Relaxed structures: P42/nmc Nb4O5(100) on Fm-3m NaCl(100)

3 cells of Nb4O5(100) on 6 of NaCl(100), with [01-1] along [011]; the film is strained by +1.1% and −4.4% in the plane and +1.8% along its normal. The learned potential PET-MAD placed the film on the substrate, for up to three pairs of terminations. DFT then relaxed up to 6 Å on each side of the interface, with the rest of the substrate held and the rest of the film rigid, and the same atoms of each slab alone.

The interface (42 Cl, 42 Na, 48 Nb and 60 O atoms), relaxed in r2SCAN+rVV10:
192
Lattice="7.8509 0 0 0 11.7764 0 0 0 46.08" pbc="T T F"
Cl 1.966 1.96 7.001
Cl 5.891 1.96 7.001
Cl 1.966 5.886 7.001
Cl 5.891 5.886 7.001
Cl 1.966 9.811 7.001
Cl 5.891 9.811 7.001
Na 0.003 -0.001 7.107
Na 3.929 -0.001 7.107
Na 0.003 3.925 7.107
Na 3.929 3.925 7.107
Na 0.003 7.85 7.107
Na 3.929 7.85 7.107
Cl 0.003 -0.001 9.846
Cl 3.928 -0.001 9.846
Na 1.974 1.968 9.814
Na 5.899 1.968 9.814
Cl 0.003 3.925 9.846
Cl 3.928 3.925 9.846
Na 1.974 5.893 9.814
Na 5.899 5.893 9.814
Cl 0.003 7.85 9.846
Cl 3.928 7.85 9.846
Na 1.974 9.819 9.814
Na 5.899 9.819 9.814
Na 0 0 12.613
Na 3.926 0 12.613
Cl 1.963 1.963 12.613
Cl 5.888 1.963 12.613
Na 0 3.925 12.613
Na 3.926 3.925 12.613
Cl 1.963 5.888 12.613
Cl 5.888 5.888 12.613
Na 0 7.851 12.613
Na 3.926 7.851 12.613
Cl 1.963 9.814 12.613
Cl 5.888 9.814 12.613
Cl 0 0 15.388
Cl 3.926 0 15.388
Na 1.963 1.963 15.388
Na 5.888 1.963 15.388
Cl 0 3.925 15.388
Cl 3.926 3.925 15.388
Na 1.963 5.888 15.388
Na 5.888 5.888 15.388
Cl 0 7.851 15.388
Cl 3.926 7.851 15.388
Na 1.963 9.814 15.388
Na 5.888 9.814 15.388
Na 0 0 18.164
Na 3.926 0 18.164
Cl 1.963 1.963 18.164
Cl 5.888 1.963 18.164
Na 0 3.925 18.164
Na 3.926 3.925 18.164
Cl 1.963 5.888 18.164
Cl 5.888 5.888 18.164
Na 0 7.851 18.164
Na 3.926 7.851 18.164
Cl 1.963 9.814 18.164
Cl 5.888 9.814 18.164
Na 5.906 1.932 20.926
Na 2.037 2.044 20.897
Na 1.883 5.834 20.899
Cl 3.865 7.793 20.916
Na 1.972 9.813 20.934
Cl 0.037 11.772 20.918
Cl 3.937 0.007 20.98
Cl 7.821 3.893 21.002
Cl 4.02 4.002 20.954
Na 5.958 5.93 20.956
Cl 7.84 7.889 21.012
Na 5.848 9.814 20.979
Na 0.659 0.285 23.553
Cl 2.353 2.242 23.557
Na 3.589 7.582 23.578
Cl 1.797 9.784 23.713
Cl 6.275 1.514 23.789
Na 4.117 4.166 23.775
Cl 1.767 5.652 23.757
Cl 5.937 6.077 23.766
Cl 5.199 9.653 23.826
Na 3.892 0.167 24.083
Na 7.668 8.162 24.13
Na 7.517 3.936 24.252
O 1.052 1.012 26.031
O 3.765 4.948 26.069
O 3.523 11.054 26.147
O 6.139 3.21 26.162
O 0.897 7.159 26.175
O 6.47 8.836 26.198
Nb 6.977 1.355 26.394
Nb 1.831 5.342 26.372
Nb 4.485 9.266 26.369
O 7.759 4.996 26.631
O 5.067 1.098 26.711
O 4.617 7.321 26.706
O 2.574 8.949 26.739
Nb 4.11 2.99 26.791
O 1.99 3.396 26.761
Nb 6.75 6.88 26.78
Nb 1.51 10.829 26.752
O 7.201 11.204 26.763
Nb 3.879 0.22 28.047
Nb 1.754 1.795 28.039
Nb 6.54 4.156 28.029
Nb 4.412 5.736 28.042
O 7.422 2.037 28.103
O 2.218 5.991 28.102
Nb 1.331 8.082 28.054
Nb 7.056 9.629 28.085
O 4.856 9.922 28.094
Nb 4.124 2.972 29.416
Nb 6.749 6.872 29.429
Nb 1.506 10.815 29.437
O 5.056 1.062 29.523
O 2.059 3.265 29.528
O 7.697 4.973 29.53
O 4.683 7.199 29.533
O 2.465 8.915 29.547
O 7.293 11.129 29.544
O 1.213 1.022 30.009
O 6.064 3.26 29.99
O 3.845 4.948 30.004
O 0.839 7.172 29.998
O 6.474 8.858 30.024
O 3.448 11.102 30.001
Nb 6.987 1.324 30.15
Nb 1.769 5.243 30.148
Nb 4.392 9.173 30.151
Nb 4.575 0.212 31.465
O 3.639 2.172 31.465
Nb 1.515 2.502 31.465
Nb 7.192 4.138 31.465
O 6.256 6.098 31.465
Nb 4.132 6.427 31.465
Nb 1.958 8.063 31.465
O 1.022 10.024 31.465
Nb 6.749 10.353 31.465
Nb 7.006 1.333 32.827
Nb 1.772 5.259 32.827
Nb 4.389 9.184 32.827
O 1.231 1.004 32.906
O 6.059 3.236 32.91
O 3.848 4.929 32.906
O 0.825 7.161 32.91
O 6.465 8.854 32.906
O 3.442 11.087 32.91
O 5.065 1.041 33.386
O 2.041 3.269 33.395
O 7.681 4.967 33.386
O 4.658 7.195 33.395
O 2.448 8.892 33.386
O 7.275 11.12 33.395
Nb 4.112 2.933 33.463
Nb 6.729 6.859 33.463
Nb 1.495 10.784 33.463
Nb 3.932 0.146 34.813
Nb 1.749 1.77 34.822
Nb 6.549 4.072 34.813
Nb 4.366 5.696 34.822
Nb 1.315 7.997 34.813
Nb 6.983 9.621 34.822
O 7.432 2.025 34.933
O 2.197 5.951 34.933
O 4.815 9.876 34.933
Nb 4.097 2.916 36.145
Nb 6.714 6.842 36.145
Nb 1.48 10.767 36.145
O 5.135 1.073 36.212
O 2.037 3.349 36.19
O 7.751 4.998 36.212
O 4.654 7.275 36.19
O 2.518 8.923 36.212
O 7.271 11.2 36.19
O 1.238 1.004 36.777
O 6.056 3.27 36.786
O 3.855 4.929 36.777
O 0.822 7.196 36.786
O 6.472 8.855 36.777
O 3.439 11.121 36.786
Nb 7.049 1.4 36.942
Nb 1.815 5.326 36.942
Nb 4.432 9.251 36.942
Nb 1.85 2.438 38.049
Nb 4.467 6.363 38.049
Nb 7.084 10.289 38.049
Nb 4.49 0.428 38.063
Nb 7.107 4.354 38.063
Nb 1.873 8.279 38.063
O 3.104 1.343 39.096
O 5.721 5.269 39.096
O 0.487 9.194 39.096

The strained slab of P42/nmc Nb4O5(100) alone (48 Nb and 60 O atoms), relaxed in r2SCAN+rVV10:
108
Lattice="7.8509 0 0 0 11.7764 0 0 0 26.88" pbc="T T F"
O 1.1 1.089 6.882
O 6.193 3.176 6.928
O 3.717 5.014 6.882
O 0.959 7.101 6.928
O 6.333 8.939 6.882
O 3.576 11.026 6.928
Nb 7.06 1.441 7.278
Nb 1.826 5.367 7.278
Nb 4.443 9.292 7.278
O 5.108 1.134 7.499
O 7.724 5.059 7.499
O 2.49 8.985 7.499
Nb 4.143 3.037 7.579
O 2.009 3.41 7.6
Nb 6.76 6.962 7.579
O 4.626 7.335 7.6
Nb 1.526 10.888 7.579
O 7.243 11.261 7.601
Nb 3.934 0.267 8.844
Nb 6.551 4.192 8.844
Nb 1.318 8.118 8.844
Nb 1.806 1.831 8.874
Nb 4.423 5.756 8.874
Nb 7.04 9.682 8.874
O 7.467 2.106 8.971
O 2.233 6.032 8.971
O 4.85 9.957 8.971
Nb 4.153 3.004 10.239
Nb 6.77 6.929 10.239
Nb 1.536 10.855 10.239
O 5.081 1.094 10.342
O 7.698 5.019 10.342
O 2.464 8.945 10.342
O 2.088 3.298 10.358
O 4.704 7.223 10.358
O 7.321 11.149 10.358
O 1.242 1.05 10.838
O 6.083 3.284 10.826
O 3.859 4.975 10.838
O 0.849 7.209 10.826
O 6.476 8.901 10.838
O 3.466 11.135 10.826
Nb 7.009 1.344 10.984
Nb 1.775 5.269 10.984
Nb 4.392 9.195 10.984
Nb 4.592 0.245 12.288
O 3.656 2.205 12.288
Nb 1.533 2.535 12.287
Nb 7.209 4.171 12.288
O 6.273 6.131 12.288
Nb 4.149 6.46 12.287
Nb 1.975 8.096 12.288
O 1.039 10.056 12.288
Nb 6.766 10.386 12.287
O 1.248 1.036 13.729
Nb 7.023 1.366 13.65
O 6.076 3.269 13.732
O 3.865 4.962 13.729
Nb 1.789 5.292 13.65
O 0.842 7.194 13.732
O 6.482 8.887 13.729
Nb 4.406 9.217 13.65
O 3.459 11.12 13.732
O 5.082 1.074 14.209
O 2.058 3.302 14.217
O 7.699 5 14.209
O 4.675 7.228 14.217
O 2.465 8.925 14.209
O 7.292 11.153 14.217
Nb 4.129 2.966 14.285
Nb 6.746 6.892 14.285
Nb 1.512 10.817 14.285
Nb 3.95 0.179 15.636
Nb 1.766 1.803 15.645
Nb 6.567 4.105 15.636
Nb 4.383 5.729 15.645
Nb 1.333 8.03 15.636
Nb 7 9.654 15.645
O 7.449 2.058 15.756
O 2.215 5.984 15.756
O 4.832 9.909 15.756
O 5.152 1.105 17.035
Nb 4.114 2.949 16.968
O 2.054 3.382 17.013
O 7.769 5.031 17.035
Nb 6.731 6.875 16.968
O 4.671 7.307 17.013
O 2.535 8.956 17.035
Nb 1.497 10.8 16.968
O 7.288 11.233 17.013
O 1.255 1.037 17.6
O 6.073 3.303 17.609
O 3.872 4.962 17.6
O 0.839 7.228 17.609
O 6.489 8.888 17.6
O 3.456 11.154 17.609
Nb 7.066 1.433 17.765
Nb 1.832 5.359 17.765
Nb 4.449 9.284 17.765
Nb 4.507 0.461 18.886
Nb 1.867 2.471 18.872
Nb 7.124 4.386 18.886
Nb 4.484 6.396 18.872
Nb 1.89 8.312 18.886
Nb 7.101 10.322 18.872
O 3.121 1.376 19.919
O 5.738 5.302 19.919
O 0.504 9.227 19.919

The interface (42 Cl, 42 Na, 48 Nb and 60 O atoms), relaxed in r2SCAN+rVV10:
192
Lattice="7.8509 0 0 0 11.7764 0 0 0 44.8" pbc="T T F"
Cl 1.966 1.96 6.708
Cl 5.891 1.96 6.708
Cl 1.966 5.886 6.708
Cl 5.891 5.886 6.708
Cl 1.966 9.811 6.708
Cl 5.891 9.811 6.708
Na 0.003 -0.001 6.814
Na 3.929 -0.001 6.814
Na 0.003 3.925 6.814
Na 3.929 3.925 6.814
Na 0.003 7.85 6.814
Na 3.929 7.85 6.814
Na 1.974 1.968 9.522
Na 5.899 1.968 9.522
Na 1.974 5.893 9.522
Na 5.899 5.893 9.522
Na 1.974 9.819 9.522
Na 5.899 9.819 9.522
Cl 0.003 -0.001 9.553
Cl 3.928 -0.001 9.553
Cl 0.003 3.925 9.553
Cl 3.928 3.925 9.553
Cl 0.003 7.85 9.553
Cl 3.928 7.85 9.553
Na 0 0 12.32
Na 3.926 0 12.32
Cl 1.963 1.963 12.32
Cl 5.888 1.963 12.32
Na 0 3.925 12.32
Na 3.926 3.925 12.32
Cl 1.963 5.888 12.32
Cl 5.888 5.888 12.32
Na 0 7.851 12.32
Na 3.926 7.851 12.32
Cl 1.963 9.814 12.32
Cl 5.888 9.814 12.32
Cl 0 0 15.096
Cl 3.926 0 15.096
Na 1.963 1.963 15.096
Na 5.888 1.963 15.096
Cl 0 3.925 15.096
Cl 3.926 3.925 15.096
Na 1.963 5.888 15.096
Na 5.888 5.888 15.096
Cl 0 7.851 15.096
Cl 3.926 7.851 15.096
Na 1.963 9.814 15.096
Na 5.888 9.814 15.096
Na 0 0 17.871
Na 3.926 0 17.871
Cl 1.963 1.963 17.871
Cl 5.888 1.963 17.871
Na 0 3.925 17.871
Na 3.926 3.925 17.871
Cl 1.963 5.888 17.871
Cl 5.888 5.888 17.871
Na 0 7.851 17.871
Na 3.926 7.851 17.871
Cl 1.963 9.814 17.871
Cl 5.888 9.814 17.871
Na 1.933 1.979 20.634
Na 5.903 1.997 20.607
Cl 0.044 3.998 20.622
Na 5.915 9.816 20.612
Cl 3.884 11.751 20.596
Cl 0.006 0 20.656
Cl 3.893 3.924 20.684
Na 2.038 5.914 20.709
Na 5.833 5.856 20.688
Cl 7.846 7.779 20.665
Na 1.906 9.789 20.703
Cl 3.935 7.889 20.76
Na 4.027 0.07 23.233
Cl 5.933 2.061 23.234
Na 0.055 3.973 23.357
Na 7.693 7.668 23.4
Cl 6.01 9.767 23.354
Cl 1.87 2.001 23.467
Na 7.798 0.126 23.598
Cl 5.908 5.725 23.581
Cl 1.66 9.744 23.586
Na 3.894 3.76 23.694
Na 3.84 8.273 23.75
Cl 2.248 5.993 23.788
O 4.863 11.548 25.247
O 0.105 3.855 25.595
O 2.943 8.211 25.945
Nb 6.385 10.14 26.005
Nb 1.28 2.475 26.147
Nb 5.896 4.894 26.126
Nb 0.897 8.83 26.129
Nb 3.65 6.246 26.165
Nb 3.72 0.626 26.441
Nb 0.86 11.281 27.331
Nb 3.612 3.543 27.406
O 0.436 7.14 27.423
Nb 6.25 7.466 27.394
O 0.063 1.489 27.469
O 5.666 3.207 27.45
O 2.595 5.37 27.543
O 5.259 9.306 27.474
O 2.926 10.997 27.547
O 6.786 11.085 27.939
O 1.64 3.22 28.034
O 4.281 7.121 27.997
Nb 5.928 1.202 28.103
Nb 0.648 5.117 28.113
O 6.455 5.462 28.054
Nb 3.314 9.002 28.083
O 1.229 9.36 28.097
O 3.839 1.608 28.203
O 1.377 0.267 29.387
Nb 0.5 2.276 29.441
Nb 6.17 3.889 29.437
O 4.014 4.226 29.405
Nb 3.114 6.227 29.445
Nb 0.946 7.815 29.44
O 6.636 8.12 29.377
Nb 5.703 10.135 29.424
Nb 3.536 11.749 29.46
Nb 5.919 1.142 30.79
Nb 0.671 5.076 30.784
Nb 3.295 8.985 30.816
O 3.854 1.458 30.885
O 1.629 3.173 30.867
O 6.454 5.391 30.87
O 4.247 7.095 30.88
O 1.231 9.31 30.876
O 6.86 11.015 30.859
O 7.848 1.427 31.367
O 5.639 3.123 31.366
Nb 3.564 3.45 31.445
O 2.615 5.353 31.367
O 0.405 7.048 31.366
Nb 6.181 7.376 31.445
O 5.232 9.278 31.367
O 3.022 10.974 31.366
Nb 0.947 11.302 31.445
O 5.428 0.366 32.81
Nb 3.305 0.695 32.81
Nb 1.13 2.331 32.811
O 0.194 4.291 32.81
Nb 5.922 4.621 32.81
Nb 3.747 6.257 32.811
O 2.811 8.217 32.81
Nb 0.688 8.546 32.81
Nb 6.364 10.182 32.811
Nb 3.549 3.433 34.111
Nb 6.166 7.358 34.111
Nb 0.932 11.283 34.111
O 0.013 1.43 34.268
O 5.634 3.133 34.259
O 2.63 5.355 34.268
O 0.4 7.059 34.259
O 5.247 9.281 34.268
O 3.017 10.984 34.259
O 3.854 1.456 34.734
O 1.614 3.173 34.749
O 6.471 5.381 34.734
O 4.231 7.099 34.749
O 1.237 9.307 34.734
O 6.848 11.024 34.749
Nb 5.926 1.154 34.842
Nb 0.692 5.079 34.842
Nb 3.309 9.005 34.842
O 1.414 0.287 36.113
O 4.031 4.213 36.113
O 6.648 8.138 36.113
Nb 0.49 2.325 36.245
Nb 6.194 3.911 36.214
Nb 3.107 6.25 36.245
Nb 0.96 7.836 36.214
Nb 5.724 10.176 36.245
Nb 3.577 11.761 36.214
Nb 5.917 1.176 37.482
O 3.767 1.515 37.544
Nb 0.683 5.102 37.482
O 6.384 5.441 37.544
Nb 3.3 9.027 37.482
O 1.15 9.366 37.544
O 1.602 3.18 37.662
O 4.219 7.106 37.662
O 6.836 11.031 37.662
Nb 3.562 3.487 37.803
Nb 6.179 7.413 37.803
Nb 0.945 11.338 37.803
O 0.076 1.311 38.119
O 5.483 3.138 38.136
O 2.693 5.237 38.119
O 0.249 7.064 38.136
O 5.31 9.162 38.119
O 2.866 10.989 38.136

The strained slab of P42/nmc Nb4O5(100) alone (48 Nb and 60 O atoms), relaxed in r2SCAN+rVV10:
108
Lattice="7.8509 0 0 0 11.7764 0 0 0 26.88" pbc="T T F"
O 7.46 3.68 6.832
O 2.226 7.606 6.832
O 4.843 11.531 6.832
Nb 3.65 0.745 7.993
Nb 0.92 2.808 7.977
Nb 6.267 4.67 7.993
Nb 3.537 6.733 7.977
Nb 1.033 8.596 7.993
Nb 6.154 10.658 7.977
Nb 3.49 3.628 9.109
Nb 6.107 7.553 9.109
Nb 0.873 11.479 9.109
O 7.83 1.635 9.301
O 5.554 3.303 9.278
O 2.596 5.56 9.301
O 0.32 7.229 9.278
O 5.213 9.486 9.301
O 2.937 11.154 9.278
O 3.774 1.67 9.835
O 6.391 5.596 9.835
O 1.157 9.521 9.835
Nb 5.848 1.286 9.869
O 1.617 3.345 9.853
Nb 0.614 5.212 9.869
O 4.234 7.271 9.853
Nb 3.231 9.137 9.869
O 6.851 11.196 9.853
O 1.334 0.42 11.143
O 3.951 4.346 11.143
O 6.568 8.271 11.143
Nb 3.479 0.122 11.233
Nb 0.422 2.422 11.248
Nb 6.096 4.047 11.233
Nb 3.039 6.347 11.248
Nb 0.862 7.973 11.233
Nb 5.656 10.273 11.248
Nb 5.832 1.281 12.59
Nb 0.598 5.207 12.59
Nb 3.215 9.132 12.59
O 3.775 1.617 12.654
O 1.559 3.322 12.665
O 6.392 5.543 12.654
O 4.176 7.247 12.665
O 1.158 9.468 12.654
O 6.793 11.173 12.665
O 7.778 1.578 13.152
O 5.569 3.273 13.152
Nb 3.494 3.601 13.23
O 2.544 5.504 13.152
O 0.335 7.199 13.152
Nb 6.111 7.527 13.23
O 5.161 9.429 13.152
O 2.952 11.124 13.152
Nb 0.877 11.452 13.23
O 5.358 0.517 14.595
Nb 3.235 0.846 14.595
Nb 1.06 2.482 14.596
O 0.124 4.442 14.595
Nb 5.852 4.771 14.595
Nb 3.677 6.407 14.596
O 2.741 8.367 14.595
Nb 0.618 8.697 14.595
Nb 6.294 10.333 14.596
Nb 3.478 3.583 15.896
Nb 6.095 7.509 15.896
Nb 0.861 11.434 15.896
O 5.563 3.284 16.044
O 0.329 7.209 16.044
O 2.946 11.135 16.044
O 7.794 1.58 16.053
O 2.56 5.506 16.053
O 5.177 9.431 16.053
O 3.783 1.606 16.519
O 1.544 3.324 16.534
O 6.4 5.532 16.519
O 4.161 7.249 16.534
O 1.166 9.457 16.519
O 6.778 11.175 16.534
Nb 5.855 1.304 16.628
Nb 0.621 5.23 16.628
Nb 3.238 9.155 16.628
O 1.344 0.438 17.899
O 3.961 4.363 17.899
O 6.578 8.289 17.899
Nb 3.507 0.136 17.999
Nb 0.42 2.476 18.03
Nb 6.124 4.061 17.999
Nb 3.037 6.401 18.03
Nb 0.89 7.987 17.999
Nb 5.654 10.326 18.03
Nb 5.847 1.327 19.268
O 3.697 1.666 19.329
Nb 0.613 5.252 19.268
O 6.314 5.591 19.329
Nb 3.23 9.178 19.268
O 1.08 9.517 19.329
O 1.532 3.331 19.447
O 4.149 7.256 19.447
O 6.766 11.182 19.447
Nb 3.492 3.638 19.588
Nb 6.109 7.563 19.588
Nb 0.875 11.489 19.588
O 0.006 1.462 19.904
O 5.413 3.289 19.921
O 2.623 5.387 19.904
O 0.179 7.214 19.921
O 5.24 9.313 19.904
O 2.796 11.14 19.921

The interface (42 Cl, 42 Na, 48 Nb and 60 O atoms), relaxed in r2SCAN+rVV10:
192
Lattice="7.8509 0 0 0 11.7764 0 0 0 46.08" pbc="T T F"
Cl 1.966 1.96 6.722
Cl 5.891 1.96 6.722
Cl 1.966 5.886 6.722
Cl 5.891 5.886 6.722
Cl 1.966 9.811 6.722
Cl 5.891 9.811 6.722
Na 0.003 -0.001 6.828
Na 3.929 -0.001 6.828
Na 0.003 3.925 6.828
Na 3.929 3.925 6.828
Na 0.003 7.85 6.828
Na 3.929 7.85 6.828
Na 1.974 1.968 9.536
Na 5.899 1.968 9.536
Na 1.974 5.893 9.536
Na 5.899 5.893 9.536
Na 1.974 9.819 9.536
Na 5.899 9.819 9.536
Cl 0.003 -0.001 9.567
Cl 3.928 -0.001 9.567
Cl 0.003 3.925 9.567
Cl 3.928 3.925 9.567
Cl 0.003 7.85 9.567
Cl 3.928 7.85 9.567
Na 0 0 12.334
Na 3.926 0 12.334
Cl 1.963 1.963 12.334
Cl 5.888 1.963 12.334
Na 0 3.925 12.334
Na 3.926 3.925 12.334
Cl 1.963 5.888 12.334
Cl 5.888 5.888 12.334
Na 0 7.851 12.334
Na 3.926 7.851 12.334
Cl 1.963 9.814 12.334
Cl 5.888 9.814 12.334
Cl 0 0 15.11
Cl 3.926 0 15.11
Na 1.963 1.963 15.11
Na 5.888 1.963 15.11
Cl 0 3.925 15.11
Cl 3.926 3.925 15.11
Na 1.963 5.888 15.11
Na 5.888 5.888 15.11
Cl 0 7.851 15.11
Cl 3.926 7.851 15.11
Na 1.963 9.814 15.11
Na 5.888 9.814 15.11
Na 0 0 17.886
Na 3.926 0 17.886
Cl 1.963 1.963 17.886
Cl 5.888 1.963 17.886
Na 0 3.925 17.886
Na 3.926 3.925 17.886
Cl 1.963 5.888 17.886
Cl 5.888 5.888 17.886
Na 0 7.851 17.886
Na 3.926 7.851 17.886
Cl 1.963 9.814 17.886
Cl 5.888 9.814 17.886
Na 1.91 1.975 20.581
Na 5.893 5.888 20.631
Cl 7.819 7.839 20.628
Cl 3.965 7.882 20.633
Na 1.914 9.776 20.645
Cl 7.834 0.051 20.75
Na 5.873 1.961 20.686
Cl 0.008 3.922 20.712
Cl 3.903 3.939 20.676
Na 1.98 5.935 20.667
Na 5.876 9.85 20.712
Cl 3.814 11.75 20.683
Na 7.83 7.759 23.294
Cl 5.048 1.843 23.381
Na 4.066 4.321 23.371
Cl 2.305 6.246 23.367
Na 3.723 11.336 23.449
Cl 1.569 9.818 23.544
Cl 5.914 9.824 23.482
Cl 6.328 5.573 23.757
Na 7.12 0.435 24.384
Na 4.067 8.129 24.566
Cl 2.071 1.682 24.87
Na 1.376 4.207 24.943
O 3.566 4.138 25.752
O 3.455 9.979 25.885
O 6.254 2.043 25.999
Nb 4.335 2.294 26.058
O 0.743 5.92 26.072
Nb 6.675 6.245 26.248
O 5.713 7.9 26.192
Nb 1.483 10.078 26.177
O 0.392 11.607 26.239
Nb 1.536 0.918 27.479
O 0.682 2.814 27.547
Nb 4.206 4.747 27.494
Nb 3.768 10.928 27.536
Nb 6.495 3.095 27.608
O 3.193 6.598 27.582
Nb 1.208 7.048 27.564
Nb 6.781 8.81 27.588
O 5.829 10.571 27.588
Nb 4.055 2.009 28.823
Nb 6.642 5.916 28.918
Nb 1.451 9.839 28.908
O 0.495 0.01 28.966
O 6.122 1.696 29.014
O 3.131 3.933 28.987
O 0.876 5.631 29.004
O 5.752 7.855 29.023
O 3.526 9.538 29.01
O 2.123 1.739 29.435
O 4.35 0.043 29.492
O 4.742 5.656 29.523
Nb 3.784 7.517 29.537
O 1.743 7.874 29.528
O 7.377 9.599 29.529
Nb 6.398 11.465 29.541
Nb 1.18 3.625 29.552
O 6.98 3.962 29.55
Nb 1.003 0.846 30.907
Nb 6.675 2.461 30.942
O 4.534 2.772 30.898
Nb 3.618 4.745 30.928
Nb 1.441 6.384 30.938
O 7.167 6.725 30.932
Nb 6.226 8.693 30.942
Nb 4.065 10.329 30.929
O 1.925 10.654 30.916
Nb 1.192 3.634 32.291
Nb 3.809 7.559 32.291
Nb 6.426 11.485 32.291
O 4.351 0.037 32.37
O 2.138 1.73 32.372
O 6.968 3.963 32.37
O 4.754 5.655 32.372
O 1.734 7.888 32.37
O 7.371 9.581 32.372
O 0.51 0.004 32.867
O 6.152 1.699 32.866
Nb 4.077 2.027 32.944
O 3.127 3.929 32.867
O 0.918 5.625 32.866
Nb 6.694 5.952 32.944
O 5.744 7.855 32.867
O 3.535 9.55 32.866
Nb 1.46 9.878 32.944
Nb 1.649 0.904 34.298
O 0.709 2.865 34.304
Nb 6.444 3.198 34.302
Nb 4.266 4.83 34.298
O 3.326 6.79 34.304
Nb 1.21 7.124 34.302
Nb 6.883 8.755 34.298
O 5.943 10.716 34.304
Nb 3.827 11.049 34.302
O 6.142 1.69 35.711
Nb 4.094 2.057 35.674
O 3.115 3.916 35.704
O 0.908 5.615 35.711
Nb 6.711 5.983 35.674
O 5.732 7.842 35.704
O 3.525 9.54 35.711
Nb 1.477 9.908 35.674
O 0.498 11.767 35.704
O 2.125 1.729 36.231
O 4.742 5.654 36.231
O 7.359 9.58 36.231
O 4.351 0.026 36.264
Nb 1.197 3.65 36.322
O 6.968 3.952 36.264
Nb 3.814 7.575 36.322
O 1.734 7.877 36.264
Nb 6.431 11.501 36.322
Nb 1.091 0.843 37.684
Nb 6.622 2.552 37.698
O 4.633 2.951 37.705
Nb 3.708 4.769 37.684
Nb 1.388 6.478 37.698
O 7.25 6.876 37.705
Nb 6.325 8.694 37.684
Nb 4.005 10.403 37.698
O 2.016 10.802 37.705
Nb 1.128 3.405 39.006
Nb 3.745 7.33 39.006
Nb 6.362 11.256 39.006
O 1.885 1.688 39.27
O 7.121 3.541 39.326
O 4.501 5.613 39.27
O 1.887 7.467 39.326
O 7.118 9.539 39.27
O 4.504 11.392 39.326

The strained slab of P42/nmc Nb4O5(100) alone (48 Nb and 60 O atoms), relaxed in r2SCAN+rVV10:
108
Lattice="7.8509 0 0 0 11.7764 0 0 0 26.88" pbc="T T F"
O 5.97 2.114 6.754
O 0.736 6.041 6.753
O 3.353 9.966 6.754
O 0.574 0.111 6.892
O 3.191 4.036 6.892
O 5.809 7.962 6.892
Nb 4.086 2.349 7.037
Nb 6.703 6.274 7.037
Nb 1.469 10.2 7.038
Nb 1.467 0.966 8.383
O 0.566 2.768 8.406
Nb 6.382 3.124 8.357
Nb 4.084 4.891 8.383
O 3.183 6.694 8.406
Nb 1.148 7.049 8.357
Nb 6.701 8.817 8.383
O 5.8 10.619 8.406
Nb 3.765 10.975 8.357
Nb 4.007 2.049 9.7
Nb 6.624 5.975 9.699
Nb 1.39 9.9 9.7
O 0.458 0.056 9.84
O 6.086 1.743 9.826
O 3.075 3.982 9.84
O 0.852 5.668 9.827
O 5.692 7.907 9.84
O 3.469 9.594 9.827
O 4.307 0.081 10.337
O 6.924 4.006 10.337
O 1.69 7.932 10.337
O 2.09 1.794 10.356
Nb 1.114 3.661 10.385
O 4.707 5.72 10.356
Nb 3.731 7.586 10.385
O 7.324 9.645 10.356
Nb 6.348 11.512 10.385
O 4.491 2.845 11.747
O 7.108 6.771 11.747
O 1.874 10.696 11.747
Nb 0.946 0.891 11.768
Nb 6.621 2.526 11.763
Nb 3.563 4.816 11.768
Nb 1.387 6.451 11.763
Nb 6.18 8.742 11.768
Nb 4.004 10.377 11.763
Nb 1.135 3.692 13.126
Nb 3.752 7.618 13.126
Nb 6.369 11.543 13.126
O 4.294 0.096 13.204
O 2.08 1.788 13.206
O 6.911 4.021 13.204
O 4.697 5.714 13.206
O 1.677 7.947 13.204
O 7.314 9.639 13.206
O 0.453 0.062 13.702
O 6.094 1.758 13.701
O 3.07 3.988 13.702
O 0.861 5.683 13.701
O 5.687 7.913 13.702
O 3.477 9.608 13.701
Nb 4.019 2.085 13.779
Nb 6.636 6.011 13.779
Nb 1.402 9.936 13.779
Nb 1.592 0.963 15.133
O 0.652 2.924 15.138
Nb 6.386 3.257 15.137
Nb 4.209 4.888 15.133
O 3.269 6.849 15.138
Nb 1.152 7.182 15.137
Nb 6.826 8.814 15.133
O 5.886 10.774 15.138
Nb 3.769 11.108 15.137
O 0.441 0.049 16.538
O 6.085 1.748 16.546
Nb 4.037 2.116 16.509
O 3.058 3.975 16.538
O 0.851 5.674 16.546
Nb 6.654 6.041 16.509
O 5.675 7.9 16.538
O 3.468 9.599 16.546
Nb 1.42 9.967 16.509
O 4.293 0.085 17.098
O 2.068 1.787 17.066
O 6.91 4.01 17.098
O 4.685 5.713 17.066
O 1.676 7.936 17.098
O 7.302 9.638 17.066
Nb 1.14 3.708 17.157
Nb 3.757 7.634 17.157
Nb 6.374 11.559 17.157
Nb 1.034 0.902 18.518
Nb 6.565 2.611 18.532
O 4.576 3.01 18.54
Nb 3.651 4.827 18.518
Nb 1.331 6.536 18.532
O 7.193 6.935 18.54
Nb 6.268 8.753 18.518
Nb 3.948 10.461 18.532
O 1.959 10.86 18.54
Nb 1.071 3.463 19.841
Nb 3.688 7.389 19.841
Nb 6.305 11.314 19.841
O 1.827 1.746 20.105
O 4.444 5.672 20.105
O 7.061 9.597 20.105
O 7.064 3.6 20.161
O 1.83 7.525 20.161
O 4.447 11.451 20.161
